Relaxed surfaces of MnFeSi2 (Fm-3m)

Miller indices refer to the conventional cell with roughly a = 5.5 Å. A slab's termination, or an adsorbate's site, needn't be the most stable one. Unless it was free, the lattice is the bulk crystal's, which may come from another functional.

A (110) slab (5 Fe, 5 Mn and 10 Si atoms), relaxed in RPBE:
20
Lattice="3.9487 0 0 0 5.5843 0 0 0 22.1775" pbc="T T F"
Mn 0 0 7.137
Si 1.974 1.411 7.096
Si 1.974 4.173 7.096
Fe 0 2.792 7.217
Fe 1.974 0 9.142
Si 0 1.383 9.105
Mn 1.974 2.792 9.149
Si 0 4.202 9.105
Mn 0 0 11.089
Si 1.974 1.395 11.089
Fe 0 2.792 11.089
Si 1.974 4.189 11.089
Fe 1.974 0 13.036
Mn 1.974 2.792 13.028
Si 0 1.383 13.072
Si 0 4.202 13.072
Mn 0 0 15.041
Fe 0 2.792 14.961
Si 1.974 1.411 15.081
Si 1.974 4.173 15.081

A (110) slab with CO2H added as an adsorbate (1 C, 10 Fe, 1 H, 10 Mn, 2 O and 20 Si atoms), relaxed in RPBE with the first 24 atoms held:
44
Lattice="3.9487 5.5843 0 -3.9487 5.5843 0 0 0 22.1775" pbc="T T F"
Si -1.974 4.173 5.846
Si 1.974 4.173 5.846
Si -1.974 6.996 5.846
Si 1.974 6.996 5.846
Mn 0 0 5.887
Mn 0 5.584 5.887
Fe 0 2.792 5.967
Fe 0 8.377 5.967
Si 0 1.383 7.855
Mn -1.974 2.792 7.899
Mn 1.974 2.792 7.899
Si 0 4.202 7.855
Fe -1.974 5.584 7.892
Fe 1.974 5.584 7.892
Si 0 6.967 7.855
Si 0 9.786 7.855
Mn 0 0 9.839
Fe 0 2.792 9.839
Si -1.974 4.189 9.839
Si 1.974 4.189 9.839
Mn 0 5.584 9.839
Si -1.974 6.98 9.839
Si 1.974 6.98 9.839
Fe 0 8.377 9.839
Mn -1.951 2.797 11.781
Mn 1.951 2.797 11.781
Si 0 4.199 11.836
Fe -1.991 5.57 11.8
Fe 1.991 5.57 11.8
Si 0 6.968 11.811
Si 0 9.771 11.798
Si 0 1.363 11.883
Si -1.916 7.013 13.733
Si 1.917 7.013 13.733
Fe 0 8.424 13.683
Si -1.955 4.151 13.849
Si 1.956 4.151 13.849
Mn 0 5.574 13.781
Fe 0 2.707 13.862
Mn 0 11.164 13.935
C 0.003 2.008 15.67
O 0.001 0.737 15.856
O 0.006 2.767 16.791
H 0.008 2.149 17.556

A (110) slab with CO2H added as an adsorbate (1 C, 10 Fe, 1 H, 10 Mn, 2 O and 20 Si atoms), relaxed in RPBE with the first 24 atoms held:
44
Lattice="3.9487 5.5843 0 -3.9487 5.5843 0 0 0 22.1775" pbc="T T F"
Si -1.974 4.173 5.846
Si 1.974 4.173 5.846
Si -1.974 6.996 5.846
Si 1.974 6.996 5.846
Mn 0 0 5.887
Mn 0 5.584 5.887
Fe 0 2.792 5.967
Fe 0 8.377 5.967
Si 0 1.383 7.855
Mn -1.974 2.792 7.899
Mn 1.974 2.792 7.899
Si 0 4.202 7.855
Fe -1.974 5.584 7.892
Fe 1.974 5.584 7.892
Si 0 6.967 7.855
Si 0 9.786 7.855
Mn 0 0 9.839
Fe 0 2.792 9.839
Si -1.974 4.189 9.839
Si 1.974 4.189 9.839
Mn 0 5.584 9.839
Si -1.974 6.98 9.839
Si 1.974 6.98 9.839
Fe 0 8.377 9.839
Si 0 1.408 11.782
Si 0 4.181 11.814
Fe -1.986 5.592 11.794
Fe 1.986 5.593 11.794
Si 0 6.964 11.843
Mn -1.946 8.368 11.786
Mn 1.946 8.368 11.785
Si 0 9.782 11.874
Fe 0.001 2.727 13.7
Si -1.923 4.185 13.737
Si 1.922 4.187 13.735
Mn -0.001 5.575 13.771
Si -1.981 6.977 13.838
Si 1.98 6.976 13.837
Fe 0.001 8.388 13.832
Mn 0 11.106 13.921
C -0.014 10.236 15.711
O -0.005 8.97 15.82
H -0.042 0.685 16.679
O -0.036 10.901 16.891

A (110) slab with CO2H added as an adsorbate (1 C, 10 Fe, 1 H, 10 Mn, 2 O and 20 Si atoms), relaxed in RPBE with the first 24 atoms held:
44
Lattice="3.9487 5.5843 0 -3.9487 5.5843 0 0 0 22.1775" pbc="T T F"
Si -1.974 4.173 5.846
Si 1.974 4.173 5.846
Si -1.974 6.996 5.846
Si 1.974 6.996 5.846
Mn 0 0 5.887
Mn 0 5.584 5.887
Fe 0 2.792 5.967
Fe 0 8.377 5.967
Si 0 1.383 7.855
Mn -1.974 2.792 7.899
Mn 1.974 2.792 7.899
Si 0 4.202 7.855
Fe -1.974 5.584 7.892
Fe 1.974 5.584 7.892
Si 0 6.967 7.855
Si 0 9.786 7.855
Mn 0 0 9.839
Fe 0 2.792 9.839
Si -1.974 4.189 9.839
Si 1.974 4.189 9.839
Mn 0 5.584 9.839
Si -1.974 6.98 9.839
Si 1.974 6.98 9.839
Fe 0 8.377 9.839
Mn -1.944 2.794 11.781
Mn 1.944 2.794 11.781
Si 0 4.195 11.847
Fe -1.997 5.576 11.793
Fe 1.997 5.576 11.793
Si 0 6.976 11.806
Si 0 9.77 11.809
Si 0 1.379 11.885
Si -1.929 6.993 13.745
Si 1.929 6.993 13.745
Fe 0 8.404 13.687
Si -1.976 4.179 13.795
Si 1.976 4.179 13.795
Mn 0 5.591 13.765
Mn 0 0.018 13.934
Fe 0 2.759 13.856
O 0 0.309 15.928
O 0 2.596 15.894
C 0.001 1.464 16.468
H 0.003 1.477 17.574

A (110) slab with CO2H added as an adsorbate (1 C, 10 Fe, 1 H, 10 Mn, 2 O and 20 Si atoms), relaxed in RPBE with the first 24 atoms held:
44
Lattice="3.9487 5.5843 0 -3.9487 5.5843 0 0 0 22.1775" pbc="T T F"
Si -1.974 4.173 5.846
Si 1.974 4.173 5.846
Si -1.974 6.996 5.846
Si 1.974 6.996 5.846
Mn 0 0 5.887
Mn 0 5.584 5.887
Fe 0 2.792 5.967
Fe 0 8.377 5.967
Si 0 1.383 7.855
Mn -1.974 2.792 7.899
Mn 1.974 2.792 7.899
Si 0 4.202 7.855
Fe -1.974 5.584 7.892
Fe 1.974 5.584 7.892
Si 0 6.967 7.855
Si 0 9.786 7.855
Mn 0 0 9.839
Fe 0 2.792 9.839
Si -1.974 4.189 9.839
Si 1.974 4.189 9.839
Mn 0 5.584 9.839
Si -1.974 6.98 9.839
Si 1.974 6.98 9.839
Fe 0 8.377 9.839
Si -0.015 1.385 11.84
Mn -1.974 2.797 11.785
Si 0.001 4.214 11.803
Fe -2.001 5.585 11.802
Fe 1.992 5.575 11.77
Si 0.014 6.968 11.81
Mn -1.973 8.367 11.772
Si -0.004 9.79 11.834
Fe -0.007 2.82 13.682
Fe 0.022 8.367 13.696
Si -1.965 4.176 13.832
Si 1.981 4.18 13.77
Mn 0.033 5.609 13.765
Si -1.962 7.006 13.786
Mn -0.013 0.035 13.921
Si 1.972 7.079 14.271
O 3.905 5.633 15.97
O 2.115 7.024 16.165
C 3.067 6.292 16.64
H 3.135 6.249 17.741
